Relaxed crystal structures

CuHg3Se4 (I-42m), relaxed in r2SCAN:
{"group": "I-42m", "cell": {"a": 5.994, "c": 11.942}, "sites": [["Cu", "2a", 0, 0, 0], ["Hg", "2b", 0, 0, 0.5], ["Hg", "4d", 0, 0.5, 0.25], ["Se", "8i", 0.2292, 0.2292, 0.1157]]}

CuHg3Se4 (I-42m), relaxed in PBEsol:
{"group": "I-42m", "cell": {"a": 5.936, "c": 11.84}, "sites": [["Cu", "2a", 0, 0, 0], ["Hg", "2b", 0, 0, 0.5], ["Hg", "4d", 0, 0.5, 0.25], ["Se", "8i", 0.2291, 0.2291, 0.1155]]}

Hg2SeS (I-42d), relaxed in r2SCAN:
{"group": "I-42d", "cell": {"a": 6.064, "c": 12.113}, "sites": [["Se", "4a", 0, 0, 0], ["S", "4b", 0, 0, 0.5], ["Hg", "8d", 0.2643, 0.25, 0.125]]}

CuHg2Se3 (Imm2), relaxed in r2SCAN:
{"group": "Imm2", "cell": {"a": 4.141, "b": 12.62, "c": 5.955}, "sites": [["Cu", "2a", 0, 0, 0], ["Hg", "4d", 0, 0.3364, 0.018], ["Se", "2b", 0, 0.5, 0.2988], ["Se", "4d", 0, 0.1527, 0.235]]}

CuHg2Se3 (Cc), relaxed in r2SCAN:
{"group": "Cc", "cell": {"a": 7.238, "b": 12.572, "c": 7.23, "beta": 109.01}, "sites": [["Cu", "4a", 0.375, 0.0781, 0.125], ["Hg", "4a", 0.3782, 0.243, 0.6206], ["Hg", "4a", 0.3647, 0.4154, 0.1185], ["Se", "4a", 0.979, 0.4328, 0.9717], ["Se", "4a", 0.0268, 0.0845, 0.0075], ["Se", "4a", 0.49, 0.2334, 0.0093]]}
